Computed properties of CsRb3Br4F4 (Amm2)

CsRb3Br4F4 was modelled from RbClF (I4/mmm; itself a constructed crystal) by replacing Cl by Br, then replacing 25% of the Rb by Cs in an ordered pattern.

Method
Structure relaxed by HSE06 in our DFT code. Relaxed separately: r2SCAN (our DFT code) and the machine-learned potential SevenNet-l3i5.

Computing times, on virtual CPUs of a shared AMD EPYC server
Method | k-points | One run
HSE06 (our DFT code) | 4×4×4 | 68 s on 4 CPUs
r2SCAN (our DFT code) | 4×4×4 | 73 s on 1 CPU
LAK (VASP) | 4×4×4 | not given
RS-DDH (VASP) | 2×2×2 | not given
SevenNet-l3i5 | n/a | under 1 s on 1 CPU
One run is the wall time to compute the 12-atom cell from scratch, at fixed geometry with those k-points, plus any analysis of its bands, orbitals and charges, which differs between methods. One run of RS-DDH (VASP) leaves out the run for its permittivity.

The formation energy's elemental references include the Br2 molecule.

Structure
Orthorhombic, Amm2 (No. 38), with a = 5.886 Å, b = 5.886 Å, c = 19.940 Å
F 2a (0, 0, 0.6802), 2b (1/2, 0, 0.1849), 2b (1/2, 0, 0.8131), 2a (0, 0, 0.3104)
Br 2a (0, 0, 0.5601), 2b (1/2, 0, 0.0617), 2b (1/2, 0, 0.9443), 2a (0, 0, 0.4425)
Cs 2a (0, 0, 0.8293)
Rb 2b (1/2, 0, 0.3250), 2b (1/2, 0, 0.6749), 2a (0, 0, 0.1737)

Properties
Band gap (eV): HSE06 gives 3.73, r2SCAN gives 2.64
Formation energy (eV/atom): HSE06 gives −1.866, r2SCAN gives −2.016, SevenNet-l3i5 gives −1.882
Volume per atom (Å³): HSE06 gives 28.78, r2SCAN gives 27.89, SevenNet-l3i5 gives 29.71
Bulk modulus (GPa): HSE06 gives 18, r2SCAN gives 22, SevenNet-l3i5 gives 16
Harmonic-mean electron mass (m_e): r2SCAN gives 1.363
Shear modulus (GPa): HSE06 gives 7, r2SCAN gives 8, SevenNet-l3i5 gives 7

In HSE06 the gap is indirect. The hybrid RS-DDH in the program VASP disagrees on the band gap, giving 5.51 eV.

Stability
At 0 K, PBEsol in our DFT code finds no imaginary vibration at the zone centre. Its HSE06 energy of mixing from RbBrF and CsBrF in the I4/mmm structure is +5 meV/atom.